Relaxed crystal structures

Hf3TeSe (I4mm), relaxed in r2SCAN+rVV10:
{"group": "I4mm", "cell": {"a": 3.614, "c": 17.32}, "sites": [["Hf", "2a", 0, 0, 0], ["Hf", "2a", 0, 0, 0.5973], ["Hf", "2a", 0, 0, 0.3943], ["Te", "2a", 0, 0, 0.1765], ["Se", "2a", 0, 0, 0.8383]]}

Zr3TeSe (I4mm), relaxed in r2SCAN+rVV10:
{"group": "I4mm", "cell": {"a": 3.69, "c": 17.21}, "sites": [["Zr", "2a", 0, 0, 0], ["Zr", "2a", 0, 0, 0.6009], ["Zr", "2a", 0, 0, 0.3892], ["Te", "2a", 0, 0, 0.1776], ["Se", "2a", 0, 0, 0.838]]}

Hf3TeSe (P4/mmm), relaxed in r2SCAN+rVV10:
{"group": "P4/mmm", "cell": {"a": 3.609, "c": 17.469}, "sites": [["Hf", "1a", 0, 0, 0], ["Hf", "2h", 0.5, 0.5, 0.0995], ["Te", "2g", 0, 0, 0.1767], ["Hf", "1d", 0.5, 0.5, 0.5], ["Hf", "2g", 0, 0, 0.3977], ["Se", "2h", 0.5, 0.5, 0.34]]}

Hf3TeSe (I4mm), relaxed in PBEsol:
{"group": "I4mm", "cell": {"a": 3.596, "c": 16.899}, "sites": [["Hf", "2a", 0, 0, 0], ["Hf", "2a", 0, 0, 0.5993], ["Hf", "2a", 0, 0, 0.3914], ["Te", "2a", 0, 0, 0.1805], ["Se", "2a", 0, 0, 0.8354]]}

Hf21Te8Se6 (Imm2), relaxed in r2SCAN+rVV10:
{"group": "Imm2", "cell": {"a": 3.624, "b": 25.354, "c": 17.524}, "sites": [["Hf", "2a", 0, 0, 0.005], ["Hf", "4d", 0, 0.1443, 0.0062], ["Hf", "4d", 0, 0.2858, 1.004], ["Hf", "4d", 0, 0.4286, 1.0018], ["Hf", "2a", 0, 0, 0.3974], ["Hf", "4d", 0, 0.1427, 0.3984], ["Hf", "4d", 0, 0.2848, 0.4006], ["Hf", "4d", 0, 0.4256, 0.4047], ["Hf", "2a", 0, 0, 0.5984], ["Hf", "4d", 0, 0.1427, 0.599], ["Hf", "4d", 0, 0.2848, 0.6024], ["Hf", "4d", 0, 0.4281, 0.6024], ["Te", "2a", 0, 0, 0.1795], ["Te", "4d", 0, 0.1435, 0.1803], ["Te", "4d", 0, 0.2868, 0.1791], ["Te", "4d", 0, 0.4284, 0.1752], ["Te", "2a", 0, 0, 0.8335], ["Se", "4d", 0, 0.1443, 0.8456], ["Se", "4d", 0, 0.2859, 0.8436], ["Se", "4d", 0, 0.4285, 0.8421]]}

Hf27Te8Se10 (I4mm), no spin, relaxed in r2SCAN+rVV10:
{"group": "I4mm", "cell": {"a": 10.812, "c": 17.351}, "sites": [["Hf", "2a", 0, 0, 0], ["Hf", "8d", 0.3327, 0, 0.0026], ["Hf", "8c", 0.3322, 0.3322, 0.003], ["Hf", "2a", 0, 0, 0.3996], ["Hf", "8d", 0.3333, 0, 0.3974], ["Hf", "8c", 0.3331, 0.3331, 0.3961], ["Hf", "2a", 0, 0, 0.6001], ["Hf", "8d", 0.3339, 0, 0.6006], ["Hf", "8c", 0.3359, 0.3359, 0.601], ["Se", "2a", 0, 0, 0.1625], ["Te", "8d", 0.3322, 0, 0.18], ["Te", "8c", 0.3325, 0.3325, 0.1788], ["Se", "2a", 0, 0, 0.8393], ["Se", "8d", 0.3337, 0, 0.8407], ["Se", "8c", 0.3345, 0.3345, 0.8409]]}

Hf3Se2 (I4/mmm), no spin, relaxed in r2SCAN+rVV10:
{"group": "I4/mmm", "cell": {"a": 3.542, "c": 16.819}, "sites": [["Hf", "2a", 0, 0, 0], ["Hf", "4e", 0, 0, 0.393], ["Se", "4e", 0, 0, 0.1692]]}

Ta14Te7Se19 (R3), relaxed in r2SCAN+rVV10:
{"group": "R3", "cell": {"a": 12.683, "c": 19.486}, "sites": [["Ta", "3a", 0, 0, 0], ["Ta", "9b", 0.0728, 0.2959, 0.0036], ["Ta", "9b", 0.1494, 0.6136, 0.0064], ["Ta", "9b", 0.302, 0.227, 0.003], ["Ta", "9b", 0.5424, 0.1632, 0.0126], ["Ta", "3a", 0, 0, 0.8194], ["Se", "3a", 0, 0, 0.2597], ["Se", "9b", 0.0784, 0.314, 0.2616], ["Se", "9b", 0.1574, 0.6175, 0.2592], ["Te", "9b", 0.3036, 0.2297, 0.2406], ["Se", "9b", 0.5403, 0.1541, 0.2471], ["Te", "3a", 0, 0, 0.4359], ["Te", "9b", 0.0698, 0.306, 0.4365], ["Se", "9b", 0.1374, 0.6126, 0.4277], ["Se", "9b", 0.3127, 0.2316, 0.4197], ["Se", "9b", 0.5448, 0.1612, 0.4206]]}

Hf21Te6Se8 (Imm2), no spin, relaxed in r2SCAN+rVV10:
{"group": "Imm2", "cell": {"a": 3.602, "b": 25.208, "c": 17.342}, "sites": [["Hf", "2a", 0, 0, 0.999], ["Hf", "4d", 0, 0.1415, 0.0017], ["Hf", "4d", 0, 0.2853, 0.0017], ["Hf", "4d", 0, 0.4281, 1.0015], ["Hf", "2a", 0, 0, 0.3979], ["Hf", "4d", 0, 0.1427, 0.3955], ["Hf", "4d", 0, 0.2861, 0.3964], ["Hf", "4d", 0, 0.4288, 0.3948], ["Hf", "2a", 0, 0, 0.5992], ["Hf", "4d", 0, 0.1435, 0.5995], ["Hf", "4d", 0, 0.2871, 0.5994], ["Hf", "4d", 0, 0.4311, 0.6007], ["Se", "2a", 0, 0, 0.163], ["Te", "4d", 0, 0.1408, 0.1786], ["Te", "4d", 0, 0.2846, 0.1781], ["Te", "4d", 0, 0.4282, 0.1779], ["Se", "2a", 0, 0, 0.8377], ["Se", "4d", 0, 0.1429, 0.8396], ["Se", "4d", 0, 0.2856, 0.8401], ["Se", "4d", 0, 0.4294, 0.8389]]}

Ta10Te5Se14 (R3), relaxed in r2SCAN+rVV10:
{"group": "R3", "cell": {"a": 15.319, "c": 19.698}, "sites": [["Ta", "3a", 0, 0, 0.997], ["Ta", "9b", 0.0451, 0.6239, 0.0061], ["Ta", "9b", 0.0971, 0.2535, 0.0013], ["Ta", "9b", 0.2077, 0.5283, 0.0051], ["Ta", "9b", 0.2625, 0.1538, 0.003], ["Ta", "9b", 0.4238, 0.0536, 0.0056], ["Ta", "9b", 0.5306, 0.3152, 0.0139], ["Ta", "3a", 0, 0, 0.8233], ["Se", "3a", 0, 0, 0.2567], ["Se", "9b", 0.0596, 0.6316, 0.2587], ["Se", "9b", 0.1074, 0.2662, 0.2545], ["Se", "9b", 0.2159, 0.5306, 0.2613], ["Te", "9b", 0.2624, 0.1604, 0.246], ["Te", "9b", 0.4168, 0.0447, 0.2397], ["Se", "9b", 0.5267, 0.3181, 0.2471], ["Te", "3a", 0, 0, 0.4356], ["Se", "9b", 0.0495, 0.627, 0.4236], ["Se", "9b", 0.1053, 0.264, 0.4232], ["Se", "9b", 0.201, 0.5148, 0.4301], ["Te", "9b", 0.2686, 0.1603, 0.4293], ["Se", "9b", 0.4221, 0.0539, 0.4189], ["Se", "9b", 0.5308, 0.3177, 0.4163]]}

Ta14Te7Se19 (R3), relaxed in r2SCAN+rVV10:
{"group": "R3", "cell": {"a": 12.707, "c": 20.232}, "sites": [["Ta", "3a", 0, 0, 0], ["Ta", "9b", 0.0798, 0.3105, 0.0085], ["Ta", "9b", 0.1514, 0.6151, 0.0129], ["Ta", "9b", 0.2973, 0.2357, 0.0071], ["Ta", "9b", 0.5387, 0.1547, 0.0186], ["Ta", "3a", 0, 0, 0.8219], ["Se", "3a", 0, 0, 0.2677], ["Se", "9b", 0.0838, 0.3117, 0.2657], ["Se", "9b", 0.1579, 0.6185, 0.271], ["Se", "9b", 0.2974, 0.2232, 0.2596], ["Te", "9b", 0.5293, 0.1403, 0.2453], ["Te", "3a", 0, 0, 0.4402], ["Se", "9b", 0.0721, 0.3043, 0.4276], ["Te", "9b", 0.1205, 0.6057, 0.4395], ["Se", "9b", 0.3082, 0.2237, 0.4256], ["Se", "9b", 0.5434, 0.1625, 0.4168]]}

Ta7Te4Se9 (R3), relaxed in r2SCAN+rVV10:
{"group": "R3", "cell": {"a": 12.713, "c": 19.528}, "sites": [["Ta", "3a", 0, 0, 0], ["Ta", "9b", 0.0699, 0.2923, 0.0033], ["Ta", "9b", 0.1396, 0.6101, 0.0063], ["Ta", "9b", 0.3026, 0.2246, 0.0028], ["Ta", "9b", 0.5394, 0.1628, 0.0118], ["Ta", "3a", 0, 0, 0.8187], ["Te", "3a", 0, 0, 0.2503], ["Se", "9b", 0.0774, 0.3154, 0.261], ["Se", "9b", 0.1586, 0.6185, 0.2586], ["Te", "9b", 0.3071, 0.2324, 0.2408], ["Se", "9b", 0.5407, 0.1545, 0.2464], ["Te", "3a", 0, 0, 0.4299], ["Te", "9b", 0.0686, 0.3067, 0.4364], ["Se", "9b", 0.1388, 0.6145, 0.427], ["Se", "9b", 0.3155, 0.233, 0.419], ["Se", "9b", 0.5456, 0.1617, 0.4209]]}

Ta7Te4Se9 (R3), relaxed in r2SCAN:
{"group": "R3", "cell": {"a": 12.791, "c": 19.763}, "sites": [["Ta", "3a", 0, 0, 0], ["Ta", "9b", 0.0621, 0.2933, 0.0042], ["Ta", "9b", 0.1382, 0.6018, 0.0063], ["Ta", "9b", 0.3053, 0.2234, 0.004], ["Ta", "9b", 0.5371, 0.1593, 0.0118], ["Ta", "3a", 0, 0, 0.8208], ["Te", "3a", 0, 0, 0.251], ["Se", "9b", 0.079, 0.318, 0.2582], ["Se", "9b", 0.1598, 0.6189, 0.2609], ["Te", "9b", 0.3072, 0.2298, 0.2473], ["Se", "9b", 0.5413, 0.1538, 0.2477], ["Te", "3a", 0, 0, 0.429], ["Se", "9b", 0.0721, 0.3112, 0.4243], ["Se", "9b", 0.1419, 0.6148, 0.4272], ["Te", "9b", 0.3119, 0.229, 0.4292], ["Se", "9b", 0.5458, 0.1608, 0.4202]]}

Ta14Te7Se19 (R3), relaxed in r2SCAN:
{"group": "R3", "cell": {"a": 12.769, "c": 19.703}, "sites": [["Ta", "3a", 0, 0, 0], ["Ta", "9b", 0.0632, 0.2975, 0.0041], ["Ta", "9b", 0.1487, 0.6043, 0.0063], ["Ta", "9b", 0.3058, 0.2237, 0.0036], ["Ta", "9b", 0.5378, 0.159, 0.012], ["Ta", "3a", 0, 0, 0.8198], ["Se", "3a", 0, 0, 0.2598], ["Se", "9b", 0.0806, 0.3165, 0.258], ["Se", "9b", 0.1598, 0.6188, 0.2607], ["Te", "9b", 0.3043, 0.2278, 0.2476], ["Se", "9b", 0.5407, 0.154, 0.2479], ["Te", "3a", 0, 0, 0.4352], ["Se", "9b", 0.0736, 0.3106, 0.4246], ["Se", "9b", 0.1405, 0.6139, 0.4277], ["Te", "9b", 0.31, 0.2284, 0.4285], ["Se", "9b", 0.5447, 0.1607, 0.4197]]}

Ta14Te11Se15 (R3), relaxed in r2SCAN:
{"group": "R3", "cell": {"a": 12.896, "c": 19.871}, "sites": [["Ta", "3a", 0, 0, 0], ["Ta", "9b", 0.0635, 0.2898, 0.0038], ["Ta", "9b", 0.1414, 0.6062, 0.0046], ["Ta", "9b", 0.3049, 0.2222, 0.0035], ["Ta", "9b", 0.5403, 0.1638, 0.0127], ["Ta", "3a", 0, 0, 0.8196], ["Te", "3a", 0, 0, 0.2494], ["Se", "9b", 0.0788, 0.3183, 0.2628], ["Se", "9b", 0.1595, 0.6184, 0.2613], ["Te", "9b", 0.3089, 0.2315, 0.247], ["Se", "9b", 0.5428, 0.1558, 0.248], ["Te", "3a", 0, 0, 0.427], ["Te", "9b", 0.0708, 0.309, 0.4346], ["Se", "9b", 0.1418, 0.6146, 0.4267], ["Te", "9b", 0.3139, 0.2317, 0.4278], ["Se", "9b", 0.5468, 0.1619, 0.4194]]}

Ta14Te7Se19 (P1), relaxed in r2SCAN:
{"group": "P1", "cell": {"a": 9.868, "b": 9.859, "c": 9.896, "alpha": 80.34, "beta": 80.41, "gamma": 80.58}, "sites": [["Ta", "1a", 0, 0, 0], ["Ta", "1a", 0.8207, 0.8191, 0.8217], ["Ta", "1a", 0.0667, 0.2339, 0.7128], ["Ta", "1a", 0.2362, 0.7081, 0.0678], ["Ta", "1a", 0.7094, 0.0705, 0.2322], ["Ta", "1a", 0.1469, 0.4693, 0.4063], ["Ta", "1a", 0.4795, 0.3996, 0.1441], ["Ta", "1a", 0.4073, 0.1443, 0.4694], ["Ta", "1a", 0.3084, 0.9218, 0.7816], ["Ta", "1a", 0.9222, 0.7813, 0.3106], ["Ta", "1a", 0.777, 0.3069, 0.9269], ["Ta", "1a", 0.5505, 0.6313, 0.8538], ["Ta", "1a", 0.6354, 0.8522, 0.5485], ["Ta", "1a", 0.8529, 0.5485, 0.6363], ["Te", "1a", 0.2536, 0.2516, 0.2514], ["Te", "1a", 0.4338, 0.4291, 0.4271], ["Te", "1a", 0.5509, 0.1649, 0.0148], ["Te", "1a", 0.1707, 0.0172, 0.5545], ["Te", "1a", 0.0158, 0.5522, 0.173], ["Te", "1a", 0.3471, 0.2002, 0.7403], ["Te", "1a", 0.2012, 0.7414, 0.3466], ["Se", "1a", 0.7337, 0.3347, 0.188], ["Se", "1a", 0.3384, 0.4942, 0.9433], ["Se", "1a", 0.4982, 0.9393, 0.3371], ["Se", "1a", 0.9406, 0.3368, 0.4984], ["Se", "1a", 0.4213, 0.7186, 0.6436], ["Se", "1a", 0.7206, 0.6404, 0.4223], ["Se", "1a", 0.6426, 0.4184, 0.7211], ["Se", "1a", 0.7887, 0.8597, 0.0956], ["Se", "1a", 0.8595, 0.0932, 0.7896], ["Se", "1a", 0.0938, 0.7869, 0.8619], ["Se", "1a", 0.4982, 0.6613, 0.1142], ["Se", "1a", 0.6659, 0.1146, 0.494], ["Se", "1a", 0.1144, 0.4961, 0.6645], ["Se", "1a", 0.5693, 0.8991, 0.8121], ["Se", "1a", 0.9017, 0.813, 0.5699], ["Se", "1a", 0.8138, 0.5666, 0.9034], ["Se", "1a", 0.965, 0.0374, 0.2586], ["Se", "1a", 0.0341, 0.2599, 0.9674], ["Se", "1a", 0.2596, 0.9648, 0.0359]]}

Ta7Te4Se9 (P1), relaxed in r2SCAN+rVV10:
{"group": "P1", "cell": {"a": 9.793, "b": 9.78, "c": 9.827, "alpha": 80.82, "beta": 80.96, "gamma": 81.15}, "sites": [["Ta", "1a", 0, 0, 0], ["Ta", "1a", 0.8165, 0.8168, 0.8216], ["Ta", "1a", 0.0661, 0.231, 0.7142], ["Ta", "1a", 0.2375, 0.7045, 0.0675], ["Ta", "1a", 0.7058, 0.0714, 0.2341], ["Ta", "1a", 0.1467, 0.4643, 0.4064], ["Ta", "1a", 0.4819, 0.392, 0.1454], ["Ta", "1a", 0.407, 0.1427, 0.4665], ["Ta", "1a", 0.2987, 0.9246, 0.7853], ["Ta", "1a", 0.9201, 0.7789, 0.3113], ["Ta", "1a", 0.7755, 0.3054, 0.9285], ["Ta", "1a", 0.5533, 0.6222, 0.8567], ["Ta", "1a", 0.6387, 0.8484, 0.5436], ["Ta", "1a", 0.8518, 0.5466, 0.636], ["Te", "1a", 0.2506, 0.2473, 0.249], ["Te", "1a", 0.4342, 0.4272, 0.4272], ["Te", "1a", 0.5495, 0.1593, 0.0128], ["Te", "1a", 0.167, 0.0166, 0.5526], ["Te", "1a", 0.0144, 0.5493, 0.1718], ["Te", "1a", 0.3483, 0.2008, 0.7396], ["Te", "1a", 0.2008, 0.7392, 0.3467], ["Te", "1a", 0.4069, 0.7043, 0.6338], ["Se", "1a", 0.7366, 0.3352, 0.1907], ["Se", "1a", 0.3366, 0.488, 0.9453], ["Se", "1a", 0.496, 0.9359, 0.334], ["Se", "1a", 0.9381, 0.3327, 0.4979], ["Se", "1a", 0.7201, 0.634, 0.4188], ["Se", "1a", 0.6423, 0.4107, 0.7196], ["Se", "1a", 0.7866, 0.8591, 0.0952], ["Se", "1a", 0.8568, 0.0909, 0.7891], ["Se", "1a", 0.0893, 0.784, 0.8641], ["Se", "1a", 0.4997, 0.6578, 0.1164], ["Se", "1a", 0.6663, 0.1133, 0.4967], ["Se", "1a", 0.1141, 0.4955, 0.6655], ["Se", "1a", 0.5645, 0.8925, 0.808], ["Se", "1a", 0.9047, 0.8119, 0.5701], ["Se", "1a", 0.817, 0.5634, 0.905], ["Se", "1a", 0.964, 0.0366, 0.2606], ["Se", "1a", 0.0352, 0.2607, 0.9691], ["Se", "1a", 0.2601, 0.9641, 0.0406]]}

Ta10Te5Se13 (Cm), relaxed in r2SCAN+rVV10:
{"group": "Cm", "cell": {"a": 18.328, "b": 10.569, "c": 10.351, "beta": 141.48}, "sites": [["Ta", "2a", 0.003, 0, 0.015], ["Ta", "2a", 0.3278, 0, 0.9963], ["Ta", "2a", 0.6755, 0, 0.007], ["Ta", "4b", 0.9942, 0.3272, 0.0012], ["Ta", "4b", 0.3427, 0.3359, 0.0171], ["Ta", "4b", 0.6699, 0.3437, 0.0024], ["Ta", "2a", 0.1011, 0, 0.4777], ["Te", "4b", 0.2341, 0.3297, 0.2802], ["Te", "4b", 0.9898, 0.3322, 0.7262], ["Te", "2a", 0.5675, 0, 0.2871], ["Se", "2a", 0.2253, 0, 0.2611], ["Se", "4b", 0.8908, 0.3352, 0.2565], ["Se", "2a", 0.8964, 0, 0.2786], ["Se", "4b", 0.5675, 0.3252, 0.2734], ["Se", "2a", -0.0035, 0, 0.7515], ["Se", "2a", 0.675, 0, 0.7585], ["Se", "4b", 0.332, 0.339, 0.7524], ["Se", "2a", 0.3297, 0, 0.7457], ["Se", "4b", 0.6641, 0.3289, 0.7419]]}

Ta10Te5Se13 (Cm), relaxed in r2SCAN+rVV10:
{"group": "Cm", "cell": {"a": 18.383, "b": 10.616, "c": 8.855, "beta": 133.44}, "sites": [["Ta", "2a", 0, 0, 0], ["Ta", "2a", 0.3366, 0, 0.0159], ["Ta", "2a", 0.6411, 0, 0.0094], ["Ta", "4b", 0.6452, 0.3063, 0.0176], ["Ta", "4b", 0.7966, 0.1618, 0.0082], ["Ta", "4b", 0.493, 0.1464, 0.0054], ["Ta", "2a", 0.1444, 0, 0.5023], ["Te", "2a", 0.8582, 0, 0.3122], ["Te", "4b", 0.6958, 0.1633, 0.3282], ["Te", "4b", 0.5974, 0.1657, 0.7002], ["Se", "2a", 0.4422, 0, 0.7206], ["Se", "2a", 0.1881, 0, 0.2682], ["Se", "4b", -0.0006, 0.1648, 0.2286], ["Se", "2a", 0.5231, 0, 0.2833], ["Se", "4b", 0.3402, 0.1627, 0.249], ["Se", "2a", 0.1372, 0, 0.7965], ["Se", "4b", 0.293, 0.1732, 0.7668], ["Se", "2a", 0.8045, 0, 0.7999], ["Se", "4b", 0.9527, 0.1724, 0.7479]]}

Ta10Te5Se13 (Cmc21), relaxed in r2SCAN+rVV10:
{"group": "Cmc2_1", "cell": {"a": 10.538, "b": 18.231, "c": 13.124}, "sites": [["Ta", "4a", 0, 0.0002, 0.0046], ["Ta", "4a", 0, 0.3369, -0.0034], ["Ta", "4a", 0, 0.6668, 1], ["Ta", "8b", 0.3386, -0.0019, 0.0005], ["Ta", "8b", 0.3298, 0.3331, 0.0004], ["Ta", "8b", 0.3328, 0.6692, 0.0005], ["Ta", "4a", 0, 0.3335, 0.2512], ["Te", "4a", 0, 0.1137, 0.1456], ["Te", "8b", 0.3301, 0.4439, 0.1457], ["Te", "8b", 0.3332, 0.7791, 0.854], ["Se", "4a", 0, 0.4459, 0.13], ["Se", "8b", 0.3346, 0.7786, 0.1249], ["Se", "4a", 0, 0.7777, 0.1221], ["Se", "8b", 0.3343, 0.1114, 0.1227], ["Se", "4a", 0, 0.1107, 0.8809], ["Se", "8b", 0.3334, 0.4457, 0.8804], ["Se", "4a", 0, 0.4462, 0.8716], ["Se", "4a", 0, 0.7784, 0.8738], ["Se", "8b", 0.3329, 0.1104, 0.8737]]}
